Relaxed structures: P63/mmc MoSe2(0001) on I4/mcm TlInSe2(110)

4 cells of MoSe2(0001) on 1 of TlInSe2(110), with [2-1-10] along [1-1-1]; the film is strained by +3.7% and −0.5% in the plane and −0.5% along its normal. The learned potential PET-MAD placed the film on the substrate, for up to three pairs of terminations. DFT then relaxed up to 6 Å on each side of the interface, with the rest of the substrate held and the rest of the film rigid, and the same atoms of each slab alone.

The interface (8 In, 16 Mo, 48 Se and 8 Tl atoms), relaxed in r2SCAN+rVV10:
80
Lattice="6.6595 0 0 -3.1199 5.8835 0 0 0 61.44" pbc="T T F"
Tl 2.641 4.356 6.676
Se 4.222 1.463 7.188
In 3.251 0.064 9.157
In -1.492 2.87 9.162
Se 1.039 3.466 9.2
Se -2.399 5.348 9.184
Se 4.211 1.464 11.158
Tl 0.885 1.471 12.053
Tl 2.655 4.413 12.053
Se -0.675 4.413 12.925
In 3.33 0 14.907
Se 5.913 0.449 14.907
Se 2.517 2.492 14.907
In -1.56 2.942 14.907
Se -0.675 4.413 16.888
Tl 0.885 1.471 17.76
Tl 2.655 4.413 17.76
Se 4.215 1.471 18.632
In 3.33 0 20.613
In -1.56 2.942 20.613
Se 1.023 3.391 20.613
Se -2.373 5.434 20.613
Se 4.215 1.471 22.595
Tl 0.885 1.471 23.466
Tl 2.655 4.413 23.466
Se -0.673 4.415 24.366
Se 5.932 0.52 26.336
Se 2.502 2.428 26.337
In 5.04 3.006 26.366
In 0.273 5.826 26.365
Se -0.675 4.417 28.344
Tl 0.887 1.461 28.84
Se 2.599 0.396 31.832
Se 5.912 0.389 31.829
Se 1.037 3.344 31.834
Se 4.357 3.333 31.818
Mo -0.656 2.349 33.459
Mo 2.675 2.348 33.47
Mo -2.215 5.288 33.458
Mo 1.112 5.29 33.477
Se 2.586 0.394 35.107
Se 5.925 0.396 35.102
Se 1.029 3.333 35.107
Se 4.364 3.338 35.101
Se -0.637 2.338 38.324
Se 2.693 2.338 38.324
Se -2.197 5.28 38.324
Se 1.133 5.28 38.324
Mo 2.611 0.385 39.967
Mo 5.941 0.385 39.967
Mo 1.051 3.326 39.967
Mo 4.381 3.326 39.967
Se -0.637 2.338 41.61
Se 2.693 2.338 41.61
Se -2.197 5.28 41.61
Se 1.133 5.28 41.61
Se 2.61 0.379 44.856
Se 5.94 0.379 44.856
Se 1.05 3.321 44.856
Se 4.38 3.321 44.856
Mo -0.638 2.333 46.499
Mo 2.692 2.333 46.499
Mo -2.198 5.275 46.499
Mo 1.132 5.275 46.499
Se 2.61 0.379 48.142
Se 5.94 0.379 48.142
Se 1.05 3.321 48.142
Se 4.38 3.321 48.142
Se -0.625 2.327 51.406
Se 2.705 2.327 51.406
Se -2.185 5.269 51.406
Se 1.145 5.269 51.406
Mo 2.623 0.375 53.038
Mo 5.953 0.375 53.038
Mo 1.063 3.316 53.038
Mo 4.393 3.316 53.038
Se -0.622 2.328 54.676
Se 2.708 2.328 54.676
Se -2.182 5.27 54.676
Se 1.148 5.27 54.676

The strained slab of P63/mmc MoSe2(0001) alone (16 Mo and 32 Se atoms), relaxed in r2SCAN+rVV10:
48
Lattice="6.6595 0 0 -3.1199 5.8835 0 0 0 36" pbc="T T F"
Se 2.574 0.408 6.567
Se 5.904 0.408 6.567
Se 1.015 3.35 6.567
Se 4.344 3.35 6.567
Mo -0.673 2.361 8.205
Mo 2.657 2.362 8.205
Mo -2.233 5.303 8.205
Mo 1.097 5.303 8.205
Se 2.575 0.408 9.844
Se 5.904 0.408 9.844
Se 1.015 3.35 9.844
Se 4.345 3.349 9.844
Se -0.659 2.343 13.1
Se 2.671 2.343 13.1
Se -2.219 5.285 13.1
Se 1.111 5.285 13.1
Mo 2.589 0.389 14.743
Mo 5.919 0.389 14.743
Mo 1.029 3.331 14.743
Mo 4.359 3.331 14.743
Se -0.659 2.343 16.386
Se 2.671 2.343 16.386
Se -2.219 5.284 16.386
Se 1.111 5.284 16.386
Se 2.588 0.384 19.632
Se 5.918 0.384 19.632
Se 1.028 3.325 19.632
Se 4.358 3.325 19.632
Mo -0.66 2.337 21.275
Mo 2.67 2.337 21.275
Mo -2.219 5.279 21.275
Mo 1.11 5.279 21.275
Se 2.588 0.383 22.918
Se 5.918 0.383 22.918
Se 1.028 3.325 22.918
Se 4.358 3.325 22.918
Se -0.646 2.331 26.182
Se 2.683 2.331 26.182
Se -2.206 5.273 26.182
Se 1.123 5.273 26.182
Mo 2.601 0.379 27.814
Mo 5.931 0.379 27.814
Mo 1.041 3.321 27.814
Mo 4.371 3.321 27.814
Se -0.644 2.333 29.452
Se 2.686 2.333 29.452
Se -2.204 5.274 29.452
Se 1.126 5.274 29.452
